Relaxed structures from a DFT study of the reaction MoO2Cl2 → MoO2Cl* + Cl* (dissociative adsorption) on bare Ni(111)

They can include metastable forms and reference structures, such as a clean host or a free molecule. Learned potentials proposed many of the starting structures, and made any amorphous part.

A slab (Ni64, net moment 50.6 μB), relaxed in r2SCAN+rVV10 with the first 32 atoms held:
64
Lattice="9.8011 0 0 -4.9006 8.488 0 0 0 25" pbc="T T F"
Ni 0 1.415 6
Ni 2.45 1.415 6
Ni 4.901 1.415 6
Ni 7.351 1.415 6
Ni -1.225 3.537 6
Ni 1.225 3.537 6
Ni 3.675 3.537 6
Ni 6.126 3.537 6
Ni -2.45 5.659 6
Ni 0 5.659 6
Ni 2.45 5.659 6
Ni 4.901 5.659 6
Ni -3.675 7.781 6
Ni -1.225 7.781 6
Ni 1.225 7.781 6
Ni 3.675 7.781 6
Ni 1.225 0.707 8.001
Ni 3.675 0.707 8.001
Ni 6.126 0.707 8.001
Ni 8.576 0.707 8.001
Ni 0 2.829 8.001
Ni 2.45 2.829 8.001
Ni 4.901 2.829 8.001
Ni 7.351 2.829 8.001
Ni -1.225 4.951 8.001
Ni 1.225 4.951 8.001
Ni 3.675 4.951 8.001
Ni 6.126 4.951 8.001
Ni -2.45 7.073 8.001
Ni 0 7.073 8.001
Ni 2.45 7.073 8.001
Ni 4.901 7.073 8.001
Ni -1.219 2.118 9.994
Ni 1.231 2.118 9.993
Ni 3.682 2.118 9.993
Ni 6.132 2.118 9.993
Ni -2.444 4.24 9.993
Ni 0.006 4.24 9.993
Ni 2.457 4.24 9.993
Ni 4.907 4.24 9.993
Ni -3.669 6.362 9.994
Ni -1.219 6.362 9.993
Ni 1.231 6.362 9.993
Ni 3.682 6.362 9.993
Ni -4.894 8.484 9.993
Ni -2.444 8.484 9.993
Ni 0.006 8.484 9.994
Ni 2.457 8.484 9.993
Ni 0.008 1.41 11.978
Ni 2.458 1.41 11.977
Ni 4.908 1.41 11.978
Ni 7.358 1.41 11.977
Ni -1.217 3.532 11.978
Ni 1.233 3.532 11.977
Ni 3.683 3.532 11.977
Ni 6.133 3.532 11.977
Ni -2.443 5.654 11.978
Ni 0.008 5.654 11.977
Ni 2.458 5.654 11.977
Ni 4.908 5.654 11.978
Ni -3.668 7.776 11.978
Ni -1.218 7.776 11.978
Ni 1.233 7.776 11.978
Ni 3.683 7.776 11.977

A slab (Cl2MoNi64O2, net moment 49.9 μB), relaxed in r2SCAN+rVV10 with the first 32 atoms held:
69
Lattice="9.8011 0 0 -4.9006 8.488 0 0 0 25" pbc="T T F"
Ni 0 1.415 6
Ni 2.45 1.415 6
Ni 4.901 1.415 6
Ni 7.351 1.415 6
Ni -1.225 3.537 6
Ni 1.225 3.537 6
Ni 3.675 3.537 6
Ni 6.126 3.537 6
Ni -2.45 5.659 6
Ni 0 5.659 6
Ni 2.45 5.659 6
Ni 4.901 5.659 6
Ni -3.675 7.781 6
Ni -1.225 7.781 6
Ni 1.225 7.781 6
Ni 3.675 7.781 6
Ni 1.225 0.707 8.001
Ni 3.675 0.707 8.001
Ni 6.126 0.707 8.001
Ni 8.576 0.707 8.001
Ni 0 2.829 8.001
Ni 2.45 2.829 8.001
Ni 4.901 2.829 8.001
Ni 7.351 2.829 8.001
Ni -1.225 4.951 8.001
Ni 1.225 4.951 8.001
Ni 3.675 4.951 8.001
Ni 6.126 4.951 8.001
Ni -2.45 7.073 8.001
Ni 0 7.073 8.001
Ni 2.45 7.073 8.001
Ni 4.901 7.073 8.001
Ni 0.002 0.004 9.989
Ni 2.452 0.014 9.996
Ni 4.911 0.001 9.994
Ni -1.215 2.124 9.98
Ni 1.242 2.116 9.996
Ni 3.678 2.123 9.988
Ni 6.124 2.112 9.993
Ni -2.447 4.239 9.984
Ni 0.009 4.248 9.984
Ni 2.46 4.241 10.021
Ni 4.889 4.238 10.001
Ni 1.231 6.348 10.027
Ni -3.674 6.366 9.982
Ni -1.21 6.369 9.995
Ni 3.663 6.356 10.012
Ni 2.454 8.48 9.987
Ni -1.235 7.776 11.943
Ni -0.003 1.407 11.982
Ni 2.44 1.41 12.029
Ni 4.94 1.397 12.003
Ni 7.376 1.409 11.97
Ni -1.245 3.511 11.963
Ni 1.191 3.506 11.96
Ni 3.706 3.523 12.018
Ni 6.16 3.546 11.951
Ni -2.474 5.664 11.963
Ni 4.936 5.672 11.969
Ni -3.679 7.777 11.97
Ni 1.251 7.799 11.959
Ni 3.694 7.796 11.973
Ni -0.062 5.686 12.053
Ni 2.518 5.673 12.097
Cl 3.783 2.061 13.834
Mo 1.127 4.552 14.048
O -0.227 5.668 14.007
O 2.595 5.51 14.068
Cl 0.842 2.961 15.64

A slab (Cl2MoNi64O2, net moment 49.2 μB), relaxed in r2SCAN+rVV10 with the first 32 atoms held:
69
Lattice="9.8011 0 0 -4.9006 8.488 0 0 0 25" pbc="T T F"
Ni 0 1.415 6
Ni 2.45 1.415 6
Ni 4.901 1.415 6
Ni 7.351 1.415 6
Ni -1.225 3.537 6
Ni 1.225 3.537 6
Ni 3.675 3.537 6
Ni 6.126 3.537 6
Ni -2.45 5.659 6
Ni 0 5.659 6
Ni 2.45 5.659 6
Ni 4.901 5.659 6
Ni -3.675 7.781 6
Ni -1.225 7.781 6
Ni 1.225 7.781 6
Ni 3.675 7.781 6
Ni 1.225 0.707 8.001
Ni 3.675 0.707 8.001
Ni 6.126 0.707 8.001
Ni 8.576 0.707 8.001
Ni 0 2.829 8.001
Ni 2.45 2.829 8.001
Ni 4.901 2.829 8.001
Ni 7.351 2.829 8.001
Ni -1.225 4.951 8.001
Ni 1.225 4.951 8.001
Ni 3.675 4.951 8.001
Ni 6.126 4.951 8.001
Ni -2.45 7.073 8.001
Ni 0 7.073 8.001
Ni 2.45 7.073 8.001
Ni 4.901 7.073 8.001
Ni 0.004 0.006 9.99
Ni 2.451 0.009 9.999
Ni 4.902 0.023 10.016
Ni 7.35 0.001 9.982
Ni -1.22 2.123 9.986
Ni 1.24 2.133 10.044
Ni 3.674 2.114 9.992
Ni 6.117 2.127 10.001
Ni 0.017 4.23 10.002
Ni 2.448 4.232 10.011
Ni 4.91 4.24 9.968
Ni 7.337 4.223 10.03
Ni -3.672 6.362 9.979
Ni -1.218 6.358 9.985
Ni 1.224 6.364 9.98
Ni 3.673 6.358 9.984
Ni 3.67 3.603 11.926
Ni -0.029 1.391 11.966
Ni 4.914 1.38 12.012
Ni 7.382 1.387 11.967
Ni -1.239 3.528 11.972
Ni -2.446 5.665 11.972
Ni -0.007 5.68 11.963
Ni 2.456 5.703 11.962
Ni 4.909 5.703 11.951
Ni -1.221 7.746 11.964
Ni -3.69 7.75 11.966
Ni 1.232 7.782 11.969
Ni 3.672 7.779 11.977
Ni 2.411 1.322 12.072
Ni 1.211 3.562 12.125
Ni 6.162 3.558 12.052
O 4.769 2.846 13.322
O 2.513 1.271 14.084
Mo 2.997 2.924 14.127
Cl 0.822 3.979 14.339
Cl 3.738 3.959 16.036

A slab (Cl2MoNi64O2, net moment 49.7 μB), relaxed in r2SCAN+rVV10 with the first 32 atoms held:
69
Lattice="9.8011 0 0 -4.9006 8.488 0 0 0 25" pbc="T T F"
Ni 0 1.415 6
Ni 2.45 1.415 6
Ni 4.901 1.415 6
Ni 7.351 1.415 6
Ni -1.225 3.537 6
Ni 1.225 3.537 6
Ni 3.675 3.537 6
Ni 6.126 3.537 6
Ni -2.45 5.659 6
Ni 0 5.659 6
Ni 2.45 5.659 6
Ni 4.901 5.659 6
Ni -3.675 7.781 6
Ni -1.225 7.781 6
Ni 1.225 7.781 6
Ni 3.675 7.781 6
Ni 1.225 0.707 8.001
Ni 3.675 0.707 8.001
Ni 6.126 0.707 8.001
Ni 8.576 0.707 8.001
Ni 0 2.829 8.001
Ni 2.45 2.829 8.001
Ni 4.901 2.829 8.001
Ni 7.351 2.829 8.001
Ni -1.225 4.951 8.001
Ni 1.225 4.951 8.001
Ni 3.675 4.951 8.001
Ni 6.126 4.951 8.001
Ni -2.45 7.073 8.001
Ni 0 7.073 8.001
Ni 2.45 7.073 8.001
Ni 4.901 7.073 8.001
Ni 0.007 0 9.995
Ni 4.902 0.028 10.024
Ni -1.209 2.117 10.002
Ni 1.215 2.125 10.014
Ni 3.673 2.117 9.966
Ni 6.126 2.117 9.992
Ni 0.023 4.234 10.015
Ni 2.462 4.229 10.025
Ni 7.347 4.231 10.016
Ni 4.912 4.253 9.961
Ni -3.664 6.377 9.998
Ni -1.214 6.37 9.992
Ni 1.228 6.364 9.983
Ni 3.675 6.371 9.993
Ni -2.456 8.465 9.976
Ni 2.459 8.48 9.996
Ni 2.429 1.362 11.904
Ni 7.352 1.414 11.944
Ni 3.712 3.587 11.942
Ni 4.917 5.666 11.934
Ni -0.015 1.412 12.028
Ni 4.91 1.399 12.048
Ni -1.221 3.546 11.981
Ni 6.167 3.559 12.002
Ni -2.426 5.652 11.979
Ni 0.006 5.661 11.973
Ni 2.444 5.672 11.964
Ni -3.667 7.752 12.031
Ni -1.216 7.756 11.991
Ni 1.219 7.77 11.972
Ni 3.65 7.766 12.018
Ni 1.246 3.541 12.142
O 4.682 2.74 13.521
Cl 4.826 8.429 13.851
Mo 3.065 1.966 14.003
Cl 1.422 3.539 14.556
O 3.193 0.618 15.004

A slab (Cl2MoNi64O2, net moment 49.7 μB), relaxed in r2SCAN+rVV10 with the first 32 atoms held:
69
Lattice="9.8011 0 0 -4.9006 8.488 0 0 0 25" pbc="T T F"
Ni 0 1.415 6
Ni 2.45 1.415 6
Ni 4.901 1.415 6
Ni 7.351 1.415 6
Ni -1.225 3.537 6
Ni 1.225 3.537 6
Ni 3.675 3.537 6
Ni 6.126 3.537 6
Ni -2.45 5.659 6
Ni 0 5.659 6
Ni 2.45 5.659 6
Ni 4.901 5.659 6
Ni -3.675 7.781 6
Ni -1.225 7.781 6
Ni 1.225 7.781 6
Ni 3.675 7.781 6
Ni 1.225 0.707 8.001
Ni 3.675 0.707 8.001
Ni 6.126 0.707 8.001
Ni 8.576 0.707 8.001
Ni 0 2.829 8.001
Ni 2.45 2.829 8.001
Ni 4.901 2.829 8.001
Ni 7.351 2.829 8.001
Ni -1.225 4.951 8.001
Ni 1.225 4.951 8.001
Ni 3.675 4.951 8.001
Ni 6.126 4.951 8.001
Ni -2.45 7.073 8.001
Ni 0 7.073 8.001
Ni 2.45 7.073 8.001
Ni 4.901 7.073 8.001
Ni 0.01 0.001 9.99
Ni 2.452 0.004 9.992
Ni 4.901 0 9.97
Ni 7.356 0.004 9.986
Ni -1.207 2.109 10.02
Ni 1.237 2.113 9.994
Ni 3.662 2.114 10.023
Ni 6.129 2.125 9.983
Ni 0.006 4.24 9.984
Ni 2.469 4.233 10.003
Ni 4.907 4.226 10.026
Ni 7.341 4.236 9.997
Ni -3.672 6.38 10.018
Ni -1.223 6.372 9.985
Ni 1.233 6.369 9.99
Ni 3.685 6.361 9.983
Ni -0.029 1.429 12.011
Ni 2.473 1.407 12.017
Ni 4.919 1.368 11.952
Ni 7.367 1.39 11.964
Ni -1.197 3.556 11.964
Ni 1.205 3.579 11.954
Ni -2.423 5.668 11.967
Ni 0.008 5.664 11.973
Ni 2.443 5.678 11.969
Ni 4.901 5.676 11.965
Ni -3.671 7.737 12.017
Ni -1.184 7.754 11.96
Ni 1.23 7.776 11.98
Ni 3.649 7.759 11.96
Ni 3.629 3.563 12.078
Ni 6.195 3.555 12.067
Cl 1.203 0.703 13.797
Mo 4.902 2.377 14.037
O 6.356 3.359 14.036
O 3.526 3.466 14.041
Cl 4.854 0.708 15.573

A slab (Cl2MoNi64O2, net moment 49.8 μB), relaxed in r2SCAN+rVV10 with the first 32 atoms held:
69
Lattice="9.8011 0 0 -4.9006 8.488 0 0 0 25" pbc="T T F"
Ni 0 1.415 6
Ni 2.45 1.415 6
Ni 4.901 1.415 6
Ni 7.351 1.415 6
Ni -1.225 3.537 6
Ni 1.225 3.537 6
Ni 3.675 3.537 6
Ni 6.126 3.537 6
Ni -2.45 5.659 6
Ni 0 5.659 6
Ni 2.45 5.659 6
Ni 4.901 5.659 6
Ni -3.675 7.781 6
Ni -1.225 7.781 6
Ni 1.225 7.781 6
Ni 3.675 7.781 6
Ni 1.225 0.707 8.001
Ni 3.675 0.707 8.001
Ni 6.126 0.707 8.001
Ni 8.576 0.707 8.001
Ni 0 2.829 8.001
Ni 2.45 2.829 8.001
Ni 4.901 2.829 8.001
Ni 7.351 2.829 8.001
Ni -1.225 4.951 8.001
Ni 1.225 4.951 8.001
Ni 3.675 4.951 8.001
Ni 6.126 4.951 8.001
Ni -2.45 7.073 8.001
Ni 0 7.073 8.001
Ni 2.45 7.073 8.001
Ni 4.901 7.073 8.001
Ni 2.454 0.005 9.986
Ni -1.213 2.117 9.983
Ni 1.242 2.124 10.013
Ni 3.667 2.118 9.988
Ni 6.119 2.118 9.983
Ni -2.448 4.245 9.986
Ni 0.019 4.234 10.006
Ni 2.448 4.245 10.02
Ni 4.901 4.243 9.967
Ni -1.214 6.372 9.996
Ni 1.244 6.354 10.015
Ni 3.673 6.358 10
Ni 6.118 6.369 10
Ni -4.887 8.478 9.998
Ni -0.005 8.48 10.002
Ni 2.454 8.483 9.98
Ni -0.04 1.409 11.951
Ni 2.475 1.406 12.013
Ni 4.934 1.428 11.965
Ni 7.348 1.419 11.97
Ni -1.251 3.53 11.969
Ni 3.726 3.522 11.956
Ni 6.135 3.535 11.977
Ni -2.444 5.626 11.959
Ni 4.929 5.65 11.957
Ni -0.013 5.662 11.959
Ni -3.687 7.768 12.013
Ni -1.204 7.764 12.016
Ni 1.23 7.804 11.968
Ni 3.676 7.806 11.965
Ni 1.173 3.508 12.077
Ni 2.463 5.722 12.081
Cl -2.462 8.46 13.825
O 1.203 3.355 14.034
Mo 2.835 4.003 14.039
O 2.696 5.75 14.047
Cl 4.246 3.123 15.581

A slab (Cl2MoNi64O2, net moment 49.7 μB), relaxed in r2SCAN+rVV10 with the first 32 atoms held:
69
Lattice="9.8011 0 0 -4.9006 8.488 0 0 0 25" pbc="T T F"
Ni 0 1.415 6
Ni 2.45 1.415 6
Ni 4.901 1.415 6
Ni 7.351 1.415 6
Ni -1.225 3.537 6
Ni 1.225 3.537 6
Ni 3.675 3.537 6
Ni 6.126 3.537 6
Ni -2.45 5.659 6
Ni 0 5.659 6
Ni 2.45 5.659 6
Ni 4.901 5.659 6
Ni -3.675 7.781 6
Ni -1.225 7.781 6
Ni 1.225 7.781 6
Ni 3.675 7.781 6
Ni 1.225 0.707 8.001
Ni 3.675 0.707 8.001
Ni 6.126 0.707 8.001
Ni 8.576 0.707 8.001
Ni 0 2.829 8.001
Ni 2.45 2.829 8.001
Ni 4.901 2.829 8.001
Ni 7.351 2.829 8.001
Ni -1.225 4.951 8.001
Ni 1.225 4.951 8.001
Ni 3.675 4.951 8.001
Ni 6.126 4.951 8.001
Ni -2.45 7.073 8.001
Ni 0 7.073 8.001
Ni 2.45 7.073 8.001
Ni 4.901 7.073 8.001
Ni 0 0.003 10.022
Ni 4.896 0.001 9.988
Ni -1.201 2.112 10.008
Ni 1.243 2.101 10.033
Ni 3.676 2.109 9.985
Ni 6.122 2.11 10.007
Ni -2.442 4.244 9.983
Ni 0.005 4.24 9.98
Ni 2.456 4.236 9.983
Ni 4.907 4.247 9.982
Ni -3.672 6.366 9.971
Ni -1.227 6.39 10.022
Ni 1.227 6.369 9.982
Ni 3.681 6.37 10
Ni -2.45 8.484 9.989
Ni 2.464 8.481 10.005
Ni 1.225 7.756 11.949
Ni 2.459 1.433 12.005
Ni 4.954 1.446 11.997
Ni 7.351 1.435 11.955
Ni 6.145 3.549 11.969
Ni -1.227 3.558 11.967
Ni 1.232 3.566 11.968
Ni 3.683 3.571 11.952
Ni -2.45 5.644 11.984
Ni -0.001 5.648 11.973
Ni 2.432 5.631 11.965
Ni 4.917 5.628 11.96
Ni -3.671 7.732 11.963
Ni -1.223 7.747 12.029
Ni 0.012 1.473 12.099
Ni 3.615 7.738 12.062
Cl 3.782 0.767 13.801
O 3.555 7.585 14.013
O 0.19 1.456 14.074
Mo -4.602 8.196 14.055
Cl -3.365 7.172 15.656

A slab (Cl2MoNi64O2, net moment 49.7 μB), relaxed in r2SCAN+rVV10 with the first 32 atoms held:
69
Lattice="9.8011 0 0 -4.9006 8.488 0 0 0 25" pbc="T T F"
Ni 0 1.415 6
Ni 2.45 1.415 6
Ni 4.901 1.415 6
Ni 7.351 1.415 6
Ni -1.225 3.537 6
Ni 1.225 3.537 6
Ni 3.675 3.537 6
Ni 6.126 3.537 6
Ni -2.45 5.659 6
Ni 0 5.659 6
Ni 2.45 5.659 6
Ni 4.901 5.659 6
Ni -3.675 7.781 6
Ni -1.225 7.781 6
Ni 1.225 7.781 6
Ni 3.675 7.781 6
Ni 1.225 0.707 8.001
Ni 3.675 0.707 8.001
Ni 6.126 0.707 8.001
Ni 8.576 0.707 8.001
Ni 0 2.829 8.001
Ni 2.45 2.829 8.001
Ni 4.901 2.829 8.001
Ni 7.351 2.829 8.001
Ni -1.225 4.951 8.001
Ni 1.225 4.951 8.001
Ni 3.675 4.951 8.001
Ni 6.126 4.951 8.001
Ni -2.45 7.073 8.001
Ni 0 7.073 8.001
Ni 2.45 7.073 8.001
Ni 4.901 7.073 8.001
Ni 2.451 0.016 10.023
Ni 4.901 0 9.971
Ni -1.218 2.118 9.984
Ni 1.239 2.116 9.995
Ni 3.673 2.118 9.992
Ni 6.122 2.117 9.985
Ni 0.021 4.234 10.02
Ni 2.455 4.234 9.99
Ni 4.89 4.234 10.018
Ni -2.448 4.257 9.999
Ni -3.656 6.37 10.027
Ni -1.226 6.361 9.984
Ni 1.224 6.359 9.986
Ni 3.684 6.36 9.984
Ni -4.882 8.477 10.003
Ni 2.451 8.48 9.99
Ni -0.047 1.41 11.955
Ni 2.469 1.399 12.018
Ni 4.945 1.392 11.961
Ni 7.35 1.405 11.973
Ni -1.228 3.503 11.964
Ni 6.132 3.509 11.967
Ni 1.198 3.554 12.012
Ni 3.715 3.554 12.016
Ni 4.886 5.649 11.965
Ni 0.03 5.657 11.964
Ni 2.456 5.692 11.96
Ni -1.175 7.787 11.952
Ni 1.232 7.778 11.98
Ni 3.655 7.777 11.97
Ni -2.431 5.59 12.071
Ni -3.722 7.808 12.078
Cl 2.443 2.851 13.797
O -2.19 5.551 14.043
Mo -2.062 7.3 14.038
O -3.692 7.951 14.04
Cl -0.64 8.181 15.571

A slab (Ni64, net moment 50.6 μB), relaxed in r2SCAN+rVV10 with the first 32 atoms held:
64
Lattice="9.8011 0 0 -4.9006 8.488 0 0 0 22.5" pbc="T T F"
Ni 0 1.415 6
Ni 2.45 1.415 6
Ni 4.901 1.415 6
Ni 7.351 1.415 6
Ni -1.225 3.537 6
Ni 1.225 3.537 6
Ni 3.675 3.537 6
Ni 6.126 3.537 6
Ni -2.45 5.659 6
Ni 0 5.659 6
Ni 2.45 5.659 6
Ni 4.901 5.659 6
Ni -3.675 7.781 6
Ni -1.225 7.781 6
Ni 1.225 7.781 6
Ni 3.675 7.781 6
Ni 1.225 0.707 8.001
Ni 3.675 0.707 8.001
Ni 6.126 0.707 8.001
Ni 8.576 0.707 8.001
Ni 0 2.829 8.001
Ni 2.45 2.829 8.001
Ni 4.901 2.829 8.001
Ni 7.351 2.829 8.001
Ni -1.225 4.951 8.001
Ni 1.225 4.951 8.001
Ni 3.675 4.951 8.001
Ni 6.126 4.951 8.001
Ni -2.45 7.073 8.001
Ni 0 7.073 8.001
Ni 2.45 7.073 8.001
Ni 4.901 7.073 8.001
Ni -1.219 2.118 9.994
Ni 1.231 2.118 9.993
Ni 3.682 2.118 9.993
Ni 6.132 2.118 9.993
Ni -2.444 4.24 9.993
Ni 0.006 4.24 9.993
Ni 2.457 4.24 9.993
Ni 4.907 4.24 9.993
Ni -3.669 6.362 9.994
Ni -1.219 6.362 9.993
Ni 1.231 6.362 9.993
Ni 3.682 6.362 9.993
Ni -4.894 8.484 9.993
Ni -2.444 8.484 9.993
Ni 0.006 8.484 9.994
Ni 2.457 8.484 9.993
Ni 0.008 1.41 11.978
Ni 2.458 1.41 11.977
Ni 4.908 1.41 11.978
Ni 7.358 1.41 11.977
Ni -1.217 3.532 11.978
Ni 1.233 3.532 11.977
Ni 3.683 3.532 11.977
Ni 6.133 3.532 11.977
Ni -2.443 5.654 11.978
Ni 0.008 5.654 11.977
Ni 2.458 5.654 11.977
Ni 4.908 5.654 11.978
Ni -3.668 7.776 11.978
Ni -1.218 7.776 11.978
Ni 1.233 7.776 11.978
Ni 3.683 7.776 11.977

A slab (Cl2MoNi64O2, net moment 49.9 μB), relaxed in r2SCAN+rVV10 with the first 32 atoms held:
69
Lattice="9.8011 0 0 -4.9006 8.488 0 0 0 22.5" pbc="T T F"
Ni 0 1.415 6
Ni 2.45 1.415 6
Ni 4.901 1.415 6
Ni 7.351 1.415 6
Ni -1.225 3.537 6
Ni 1.225 3.537 6
Ni 3.675 3.537 6
Ni 6.126 3.537 6
Ni -2.45 5.659 6
Ni 0 5.659 6
Ni 2.45 5.659 6
Ni 4.901 5.659 6
Ni -3.675 7.781 6
Ni -1.225 7.781 6
Ni 1.225 7.781 6
Ni 3.675 7.781 6
Ni 1.225 0.707 8.001
Ni 3.675 0.707 8.001
Ni 6.126 0.707 8.001
Ni 8.576 0.707 8.001
Ni 0 2.829 8.001
Ni 2.45 2.829 8.001
Ni 4.901 2.829 8.001
Ni 7.351 2.829 8.001
Ni -1.225 4.951 8.001
Ni 1.225 4.951 8.001
Ni 3.675 4.951 8.001
Ni 6.126 4.951 8.001
Ni -2.45 7.073 8.001
Ni 0 7.073 8.001
Ni 2.45 7.073 8.001
Ni 4.901 7.073 8.001
Ni 0.002 0.004 9.989
Ni 2.452 0.015 9.996
Ni 4.911 0.001 9.994
Ni -1.215 2.125 9.98
Ni 1.242 2.116 9.996
Ni 3.678 2.122 9.988
Ni 6.124 2.112 9.993
Ni -2.446 4.239 9.985
Ni 0.009 4.248 9.984
Ni 2.46 4.241 10.022
Ni 4.889 4.238 10.001
Ni 1.231 6.348 10.026
Ni -3.674 6.366 9.982
Ni -1.21 6.369 9.995
Ni 3.663 6.356 10.012
Ni 2.454 8.48 9.987
Ni -1.235 7.776 11.943
Ni -0.003 1.407 11.982
Ni 2.44 1.41 12.029
Ni 4.94 1.397 12.003
Ni 7.375 1.409 11.97
Ni -1.245 3.511 11.963
Ni 1.191 3.507 11.961
Ni 3.706 3.522 12.018
Ni 6.16 3.546 11.951
Ni -2.474 5.664 11.963
Ni 4.936 5.672 11.969
Ni -3.679 7.777 11.969
Ni 1.251 7.799 11.959
Ni 3.694 7.797 11.973
Ni -0.062 5.686 12.053
Ni 2.518 5.673 12.097
Cl 3.783 2.058 13.834
Mo 1.125 4.556 14.049
O -0.228 5.673 14.006
O 2.594 5.512 14.069
Cl 0.838 2.964 15.641

A slab (Cl2MoNi64O2, net moment 49.2 μB), relaxed in r2SCAN+rVV10 with the first 32 atoms held:
69
Lattice="9.8011 0 0 -4.9006 8.488 0 0 0 22.5" pbc="T T F"
Ni 0 1.415 6
Ni 2.45 1.415 6
Ni 4.901 1.415 6
Ni 7.351 1.415 6
Ni -1.225 3.537 6
Ni 1.225 3.537 6
Ni 3.675 3.537 6
Ni 6.126 3.537 6
Ni -2.45 5.659 6
Ni 0 5.659 6
Ni 2.45 5.659 6
Ni 4.901 5.659 6
Ni -3.675 7.781 6
Ni -1.225 7.781 6
Ni 1.225 7.781 6
Ni 3.675 7.781 6
Ni 1.225 0.707 8.001
Ni 3.675 0.707 8.001
Ni 6.126 0.707 8.001
Ni 8.576 0.707 8.001
Ni 0 2.829 8.001
Ni 2.45 2.829 8.001
Ni 4.901 2.829 8.001
Ni 7.351 2.829 8.001
Ni -1.225 4.951 8.001
Ni 1.225 4.951 8.001
Ni 3.675 4.951 8.001
Ni 6.126 4.951 8.001
Ni -2.45 7.073 8.001
Ni 0 7.073 8.001
Ni 2.45 7.073 8.001
Ni 4.901 7.073 8.001
Ni 0.004 0.006 9.99
Ni 2.451 0.009 9.999
Ni 4.902 0.023 10.016
Ni 7.35 0.001 9.982
Ni -1.22 2.123 9.986
Ni 1.24 2.133 10.044
Ni 3.674 2.114 9.992
Ni 6.117 2.127 10.001
Ni 0.017 4.23 10.002
Ni 2.448 4.232 10.011
Ni 4.91 4.24 9.968
Ni 7.337 4.223 10.03
Ni -3.672 6.362 9.979
Ni -1.218 6.358 9.985
Ni 1.224 6.364 9.98
Ni 3.673 6.358 9.984
Ni 3.67 3.603 11.926
Ni -0.029 1.391 11.966
Ni 4.914 1.38 12.012
Ni 7.382 1.387 11.967
Ni -1.239 3.528 11.972
Ni -2.446 5.665 11.972
Ni -0.007 5.68 11.963
Ni 2.456 5.703 11.962
Ni 4.909 5.703 11.951
Ni -1.221 7.746 11.964
Ni -3.69 7.75 11.966
Ni 1.232 7.782 11.969
Ni 3.672 7.779 11.977
Ni 2.411 1.322 12.072
Ni 1.211 3.562 12.125
Ni 6.162 3.558 12.052
O 4.769 2.846 13.322
O 2.513 1.271 14.084
Mo 2.997 2.924 14.127
Cl 0.822 3.979 14.339
Cl 3.738 3.958 16.036

A slab (Cl2MoNi64O2, net moment 49.4 μB), relaxed in r2SCAN+rVV10 with the first 32 atoms held:
69
Lattice="9.8011 0 0 -4.9006 8.488 0 0 0 22.5" pbc="T T F"
Ni 0 1.415 6
Ni 2.45 1.415 6
Ni 4.901 1.415 6
Ni 7.351 1.415 6
Ni -1.225 3.537 6
Ni 1.225 3.537 6
Ni 3.675 3.537 6
Ni 6.126 3.537 6
Ni -2.45 5.659 6
Ni 0 5.659 6
Ni 2.45 5.659 6
Ni 4.901 5.659 6
Ni -3.675 7.781 6
Ni -1.225 7.781 6
Ni 1.225 7.781 6
Ni 3.675 7.781 6
Ni 1.225 0.707 8.001
Ni 3.675 0.707 8.001
Ni 6.126 0.707 8.001
Ni 8.576 0.707 8.001
Ni 0 2.829 8.001
Ni 2.45 2.829 8.001
Ni 4.901 2.829 8.001
Ni 7.351 2.829 8.001
Ni -1.225 4.951 8.001
Ni 1.225 4.951 8.001
Ni 3.675 4.951 8.001
Ni 6.126 4.951 8.001
Ni -2.45 7.073 8.001
Ni 0 7.073 8.001
Ni 2.45 7.073 8.001
Ni 4.901 7.073 8.001
Ni 0.002 0.023 10.019
Ni 2.451 0.009 9.999
Ni 4.901 0.026 10.025
Ni 7.352 0.007 9.986
Ni -1.219 2.126 9.984
Ni 1.229 2.126 10.037
Ni 3.668 2.116 9.987
Ni 6.12 2.131 9.994
Ni 0.015 4.223 10.013
Ni 2.433 4.224 10.026
Ni 4.915 4.243 9.954
Ni 7.351 4.217 10.037
Ni -3.671 6.365 9.971
Ni -1.216 6.357 9.98
Ni 1.226 6.362 9.984
Ni 3.672 6.36 9.98
Ni 3.694 3.609 11.908
Ni 4.911 5.702 11.936
Ni -0.037 1.362 12.015
Ni 4.912 1.391 12.011
Ni 7.341 1.374 11.951
Ni -1.261 3.564 12.001
Ni 6.151 3.566 12.019
Ni -2.446 5.679 11.965
Ni 0.013 5.684 11.959
Ni 2.453 5.707 11.994
Ni -3.688 7.74 11.967
Ni -1.211 7.741 11.967
Ni 1.228 7.775 11.985
Ni 3.664 7.768 11.977
Ni 2.431 1.304 12.061
Ni 1.301 3.569 12.181
O 4.724 2.912 13.482
Cl -0.169 2.819 13.829
O 2.483 1.251 14.05
Mo 2.962 2.923 14.029
Cl 2.515 4.355 15.731
